Relaxed surfaces of Zr3CdO (Pm-3m)

Miller indices refer to the conventional cell with roughly a = 4.5 Å. A slab's termination, or an adsorbate's site, needn't be the most stable one. Unless it was free, the lattice is the bulk crystal's, which may come from another functional.

A (100) slab (3 Cd, 3 O and 9 Zr atoms), relaxed in r2SCAN with the first 5 atoms held:
15
Lattice="4.4846 0 0 0 4.4846 0 0 0 26.2115" pbc="T T F"
Cd 0 0 11.985
Zr 2.242 2.242 11.985
Zr 2.242 0 14.227
Zr 0 2.242 14.227
O 2.242 2.242 14.227
Zr 2.242 2.242 7.533
Cd 0 0 7.57
Zr 2.242 0 9.661
Zr 0 2.242 9.661
O 2.242 2.242 9.794
Cd 0 0 16.433
Zr 2.242 2.242 16.493
Zr 2.242 0 18.551
Zr 0 2.242 18.551
O 2.242 2.242 18.885

A (111) slab (12 Cd, 12 O and 36 Zr atoms), relaxed in r2SCAN:
60
Lattice="6.3422 0 0 0 10.9849 0 0 0 30.5351" pbc="T T F"
O 0 10.792 7.833
Zr 1.625 0.749 8.719
Zr 4.717 0.749 8.719
Zr 1.593 6.257 8.675
Zr 4.749 6.257 8.675
Zr 0 8.911 8.736
Cd 0 3.505 8.766
Zr 3.171 3.533 8.818
Cd 3.171 8.962 8.827
O 0 7.125 10.042
O 3.171 1.595 10.051
Zr 1.624 2.616 11.346
Zr 4.718 2.616 11.346
Zr 0 5.353 11.346
Cd 3.171 5.391 11.324
Zr 1.553 8.08 11.394
Zr 4.789 8.08 11.394
Zr 3.171 10.822 11.421
Cd 0 10.859 11.356
O 0 3.534 12.631
O 3.171 9.007 12.683
Zr 1.573 4.525 13.947
Zr 4.769 4.525 13.947
Zr 0 1.794 13.968
Cd 3.171 1.788 13.976
Cd 0 7.267 13.979
Zr 3.171 7.255 13.998
Zr 1.59 10.023 13.973
Zr 4.752 10.023 13.973
O 0 0.032 15.269
O 3.171 5.46 15.267
Zr 0 9.223 16.537
Zr 1.598 0.968 16.588
Zr 4.744 0.968 16.588
Cd 0 3.705 16.56
Zr 3.171 3.698 16.567
Zr 1.581 6.454 16.562
Zr 4.761 6.454 16.562
Cd 3.171 9.211 16.556
O 3.171 1.958 17.904
O 0 7.471 17.852
Zr 0 5.655 19.114
Zr 1.618 8.398 19.141
Zr 4.724 8.398 19.141
Cd 0 0.102 19.211
Zr 3.171 0.139 19.189
Zr 1.547 2.876 19.189
Zr 4.795 2.876 19.189
Cd 3.171 5.618 19.179
O 0 3.897 20.484
O 3.171 9.353 20.493
Zr 0 1.959 21.717
Cd 0 7.516 21.708
Cd 3.171 1.988 21.769
Zr 1.546 4.743 21.817
Zr 4.797 4.743 21.817
Zr 3.171 7.566 21.799
Zr 1.578 10.22 21.86
Zr 4.764 10.22 21.86
O 3.171 5.686 22.702

A (211) slab (6 Cd, 6 O and 18 Zr atoms), relaxed in r2SCAN with the first 10 atoms held:
30
Lattice="6.3422 0 0 0 7.7675 0 0 0 25.0695" pbc="T T F"
Zr 1.586 2.589 11.162
Zr 4.757 2.589 11.162
O 0 1.295 12.077
Cd 0 5.178 12.077
Zr 3.171 5.178 12.077
Zr 1.586 0 12.992
Zr 4.757 0 12.992
Zr 0 2.589 13.908
Cd 3.171 2.589 13.908
O 3.171 6.473 13.908
Zr 1.635 0.35 7.907
Zr 4.707 0.35 7.907
Zr 3.171 2.978 8.196
O 0 6.539 8.277
Cd 0 2.748 8.49
Zr 1.562 5.314 9.268
Zr 4.78 5.314 9.268
O 3.171 3.901 10.167
Zr 0 7.696 10.319
Cd 3.171 0.024 10.39
Zr 1.558 5.198 14.839
Zr 4.784 5.198 14.839
Cd 0 0.03 15.724
O 0 3.808 15.732
Zr 3.171 7.715 15.796
Zr 1.543 2.563 16.753
Zr 4.799 2.563 16.753
O 3.171 1.404 17.282
Cd 3.171 5.033 17.427
Zr 0 5.187 17.402

A (110) slab (10 Cd, 10 O and 30 Zr atoms), relaxed in r2SCAN:
50
Lattice="6.3422 0 0 0 8.9692 0 0 0 30.8554" pbc="T T F"
Zr 1.663 6.727 7.684
Zr 4.679 6.727 7.684
Zr 3.171 0.123 9.01
O 3.171 2.242 8.967
Zr 3.171 4.362 9.01
Cd 0 4.555 9.11
Cd 0 8.899 9.11
O 3.171 6.727 9.22
Zr 1.569 2.242 10.537
Zr 4.773 2.242 10.537
Zr 1.598 6.727 10.754
Zr 4.744 6.727 10.754
Cd 3.171 0.048 12.212
O 0 2.242 12.169
Cd 3.171 4.437 12.212
Zr 0 0.023 12.293
Zr 0 4.462 12.293
O 0 6.727 12.306
Zr 1.555 2.242 13.826
Zr 4.787 2.242 13.826
Zr 1.598 6.727 13.869
Zr 4.744 6.727 13.869
Cd 0 0 15.428
Zr 3.171 0 15.428
O 3.171 2.242 15.382
Cd 0 4.485 15.428
Zr 3.171 4.485 15.428
O 3.171 6.727 15.474
Zr 1.598 2.242 16.987
Zr 4.744 2.242 16.987
Zr 1.555 6.727 17.029
Zr 4.787 6.727 17.029
O 0 2.242 18.549
Zr 0 4.508 18.563
Cd 3.171 4.533 18.644
Zr 0 8.946 18.563
Cd 3.171 8.921 18.644
O 0 6.727 18.687
Zr 1.598 2.242 20.101
Zr 4.744 2.242 20.101
Zr 1.569 6.727 20.319
Zr 4.773 6.727 20.319
O 3.171 2.242 21.635
Cd 0 0.07 21.746
Cd 0 4.415 21.746
Zr 3.171 4.607 21.845
Zr 3.171 8.846 21.845
O 3.171 6.727 21.888
Zr 1.663 2.242 23.171
Zr 4.679 2.242 23.171
